Relaxed surfaces of Ag6ZnIn3 (P21/m)

Miller indices refer to the conventional cell with roughly a = 8.2 Å, b = 4.8 Å, c = 10.6 Å, beta = 110.4°. A slab's termination, or an adsorbate's site, needn't be the most stable one. Unless it was free, the lattice is the bulk crystal's, which may come from another functional.

A (101) slab (36 Ag, 18 In and 6 Zn atoms), relaxed in r2SCAN:
60
Lattice="4.7024 0 0 0 15.2979 0 0 0 28.4406" pbc="T T F"
Ag 1.176 0.04 7.512
Ag 1.176 3.042 7.569
In 3.527 4.627 7.639
Ag 1.176 12.263 7.588
Ag 1.176 6.267 7.731
In 3.527 10.631 7.707
Ag 1.176 9.064 7.777
In 3.527 13.851 7.997
Ag 3.527 1.562 8.173
Zn 3.527 7.646 8.191
In 1.176 1.445 10.022
In 1.176 4.649 10.075
Zn 1.176 7.679 10.105
In 1.176 10.811 10.108
Ag 1.176 13.766 10.057
Ag 3.527 9.127 10.622
Ag 3.527 3.132 10.717
Ag 3.527 6.244 10.665
Ag 3.527 12.321 10.789
Ag 3.527 15.221 10.809
Ag 1.176 6.227 12.503
Ag 1.176 9.141 12.473
Ag 1.176 3.116 12.592
Ag 1.176 15.186 12.647
Ag 1.176 12.381 12.686
In 3.527 1.515 13.206
In 3.527 10.708 13.182
In 3.527 4.729 13.314
Ag 3.527 7.714 13.296
Zn 3.527 13.777 13.307
Ag 1.176 4.632 15.145
In 1.176 7.617 15.127
Zn 1.176 13.868 15.133
In 1.176 10.832 15.234
In 1.176 1.638 15.259
Ag 3.527 9.23 15.849
Ag 3.527 12.459 15.794
Ag 3.527 15.263 15.754
Ag 3.527 6.119 15.938
Ag 3.527 3.205 15.968
Ag 1.176 12.423 17.631
Ag 1.176 0.026 17.652
Ag 1.176 9.215 17.723
Ag 1.176 3.22 17.819
Ag 1.176 6.103 17.776
In 3.527 1.536 18.333
Zn 3.527 4.668 18.336
In 3.527 7.697 18.365
In 3.527 10.902 18.418
Ag 3.527 13.878 18.384
Zn 1.176 4.701 20.25
Ag 1.176 10.784 20.268
In 1.176 13.793 20.444
In 1.176 1.716 20.734
Ag 3.527 3.283 20.664
Ag 3.527 6.079 20.709
In 1.176 7.719 20.802
Ag 3.527 0.084 20.853
Ag 3.527 9.304 20.871
Ag 3.527 12.307 20.929

A (101) slab (36 Ag, 18 In and 6 Zn atoms), relaxed in r2SCAN:
60
Lattice="4.7024 0 0 0 15.2979 0 0 0 28.2117" pbc="T T F"
In 1.176 13.86 7.261
In 1.176 4.625 7.367
In 1.176 10.582 7.425
Ag 1.176 7.598 7.527
Zn 1.176 1.567 7.599
Ag 3.527 0.113 7.936
Ag 3.527 2.952 7.938
Ag 3.527 12.306 7.907
Ag 3.527 6.124 8.073
Ag 3.527 9.052 8.106
Ag 1.176 0.037 9.875
Ag 1.176 3.02 9.901
Ag 1.176 12.297 9.927
Ag 1.176 6.216 10.081
Ag 1.176 9.03 10.108
In 3.527 4.55 10.472
In 3.527 10.683 10.459
Ag 3.527 1.545 10.636
Zn 3.527 7.616 10.621
In 3.527 13.868 10.578
In 1.176 1.447 12.46
Zn 1.176 7.674 12.509
Ag 1.176 13.757 12.487
In 1.176 4.664 12.573
In 1.176 10.79 12.579
Ag 3.527 6.273 13.125
Ag 3.527 9.094 13.061
Ag 3.527 3.091 13.168
Ag 3.527 15.235 13.245
Ag 3.527 12.34 13.278
Ag 1.176 9.132 14.933
Ag 1.176 3.082 15.044
Ag 1.176 6.236 14.967
Ag 1.176 15.198 15.087
Ag 1.176 12.377 15.151
In 3.527 1.509 15.639
In 3.527 10.681 15.633
Ag 3.527 7.715 15.724
Zn 3.527 13.797 15.702
In 3.527 4.726 15.752
Ag 1.176 4.628 17.576
In 1.176 7.604 17.634
Zn 1.176 13.855 17.591
In 1.176 1.623 17.74
In 1.176 10.788 17.753
Ag 3.527 12.442 18.103
Ag 3.527 15.255 18.13
Ag 3.527 3.153 18.31
Ag 3.527 6.136 18.337
Ag 3.527 9.175 18.285
Ag 1.176 0.049 20.138
Ag 1.176 12.419 20.105
Ag 1.176 3.221 20.274
Ag 1.176 6.06 20.276
Ag 1.176 9.165 20.305
Zn 3.527 4.606 20.613
Ag 3.527 13.873 20.685
In 3.527 1.548 20.845
In 3.527 10.889 20.787
In 3.527 7.611 20.951

A (20-1) slab (36 Ag, 18 In and 6 Zn atoms), relaxed in r2SCAN:
60
Lattice="4.7024 0 0 0 19.6456 0 0 0 26.6186" pbc="T T F"
Ag 3.527 2.543 7.412
In 3.527 19.226 7.686
Zn 1.176 3.805 7.904
Ag 1.176 1.146 8.177
In 3.527 13.524 8.229
Ag 3.527 16.344 8.365
Ag 1.176 17.885 8.718
In 3.527 7.671 8.877
Ag 3.527 10.573 8.963
Ag 3.527 4.704 9.16
Ag 1.176 14.957 9.306
In 1.176 12.02 9.358
Ag 1.176 9.125 9.81
Ag 3.527 1.567 10.072
In 1.176 6.147 10.095
Ag 1.176 3.227 10.521
Ag 3.527 18.188 10.518
Zn 3.527 15.27 10.908
In 1.176 0.176 10.959
Ag 3.527 12.559 11.338
Ag 1.176 16.722 11.489
In 3.527 9.519 11.704
Zn 1.176 13.908 11.907
Ag 3.527 6.541 12.025
In 3.527 3.686 12.095
Ag 1.176 11.122 12.211
Ag 1.176 8.048 12.561
Ag 3.527 0.575 12.854
Ag 1.176 5.142 13.019
In 3.527 17.182 13.18
In 1.176 2.184 13.438
Ag 3.527 14.225 13.6
Ag 1.176 18.791 13.765
Ag 3.527 11.318 14.058
Ag 3.527 8.244 14.408
In 1.176 15.681 14.524
Ag 1.176 12.825 14.594
Zn 3.527 5.458 14.712
In 1.176 9.847 14.915
Ag 3.527 2.645 15.129
Ag 1.176 6.807 15.281
Zn 1.176 4.096 15.71
In 3.527 19.191 15.66
Ag 1.176 1.178 16.1
Ag 3.527 16.139 16.097
In 3.527 13.219 16.523
Ag 1.176 17.799 16.547
Ag 3.527 10.241 16.809
Ag 3.527 4.41 17.313
In 3.527 7.346 17.261
Ag 1.176 14.662 17.458
Ag 1.176 8.793 17.655
In 1.176 11.695 17.742
Ag 3.527 1.481 17.9
Ag 1.176 3.022 18.254
In 1.176 5.843 18.39
Ag 3.527 18.22 18.441
Zn 3.527 15.561 18.715
In 1.176 0.14 18.933
Ag 1.176 16.824 19.207

A (010) slab (36 Ag, 18 In and 6 Zn atoms), relaxed in r2SCAN:
60
Lattice="8.049 0 0 -3.6837 9.8169 0 0 0 26.1559" pbc="T T F"
In 3.96 2.285 6.86
In -0.774 6.228 6.861
In 6.445 0.288 6.981
Ag -1.017 3.355 7.145
Ag -0.206 9.193 7.136
Ag 1.178 1.43 7.174
Ag 4.29 5.182 7.225
Ag 2.169 7.109 7.174
Ag 4.991 8.127 7.171
Zn 1.6 4.362 7.329
Ag 4.653 0.697 9.511
Ag -0.585 1.654 9.504
In 5.247 3.597 9.456
Zn 2.759 5.567 9.549
Ag 5.525 6.494 9.506
In 0.455 7.553 9.463
Ag 3.273 8.445 9.529
In -1.984 9.575 9.501
Ag 2.237 2.784 9.567
Ag 0.051 4.631 9.615
In 6.391 0.271 11.901
Ag 1.122 1.396 11.911
In 3.883 2.256 11.904
Ag -1.074 3.267 11.892
Zn 1.616 4.278 11.947
Ag 4.302 5.231 11.858
In -0.882 6.151 11.93
Ag 2.154 7.076 11.859
Ag 4.988 8.149 11.876
Ag -0.213 9.144 11.868
In 5.247 3.666 14.226
Zn 2.749 5.539 14.209
Ag 3.243 8.421 14.245
Ag 4.578 0.673 14.288
Ag -0.622 1.668 14.28
Ag 2.211 2.741 14.297
Ag 0.063 4.586 14.298
Ag 5.439 6.549 14.264
In 0.483 7.561 14.252
In -2.026 9.546 14.255
Ag 4.314 5.186 16.541
Ag 1.093 1.372 16.627
Zn 1.607 4.25 16.607
Ag 2.128 7.033 16.588
Ag -0.287 9.12 16.645
In 6.349 0.242 16.655
In 3.911 2.263 16.693
Ag -1.16 3.323 16.65
In -0.882 6.22 16.7
Ag 4.951 8.163 16.652
Zn 2.765 5.454 18.827
Ag 0.076 4.635 18.93
Ag 4.571 0.624 19.019
Ag -0.626 1.69 18.985
Ag 2.196 2.708 18.982
Ag 5.382 6.461 19.011
Ag 3.187 8.386 18.982
In -2.079 9.529 19.175
In 5.139 3.589 19.295
In 0.406 7.532 19.296

A (001) slab (24 Ag, 12 In and 4 Zn atoms), relaxed in r2SCAN with the first 21 atoms held:
40
Lattice="4.7024 0 0 0 8.049 0 0 0 33.4164" pbc="T T F"
Ag 3.527 3.438 12.056
In 1.176 1.667 12.468
In 3.527 6.382 13.001
Ag 1.176 4.611 13.413
Ag 3.527 1.111 14.107
Ag 1.176 7.444 14.4
In 3.527 3.858 14.99
Ag 1.176 2.184 15.488
Ag 3.527 7.015 16.018
In 1.176 5.269 16.399
Zn 3.527 1.619 17.017
Ag 1.176 0.083 17.355
Ag 3.527 4.282 17.931
Zn 1.176 2.746 18.269
In 3.527 7.146 18.886
Ag 1.176 5.399 19.268
Ag 3.527 2.181 19.797
In 1.176 0.507 20.296
Ag 3.527 4.971 20.886
Ag 1.176 3.254 21.179
Ag 3.527 7.803 21.873
Ag 1.176 3.982 7.623
Zn 3.527 5.269 7.614
In 3.527 2.53 8.269
Zn 1.176 6.528 8.395
Ag 3.527 7.794 8.367
Ag 1.176 1.145 9.285
Ag 3.527 5.724 10.262
In 1.176 4.04 10.449
Ag 3.527 0.693 11.064
Ag 1.176 6.995 11.285
In 1.176 6.055 22.226
In 3.527 2.646 22.839
Ag 1.176 0.983 23.182
Ag 3.527 5.504 23.925
Ag 1.176 3.877 24.214
In 3.527 0.164 25.043
Ag 1.176 6.701 25.04
Ag 3.527 3.183 25.669
In 1.176 1.736 26.234
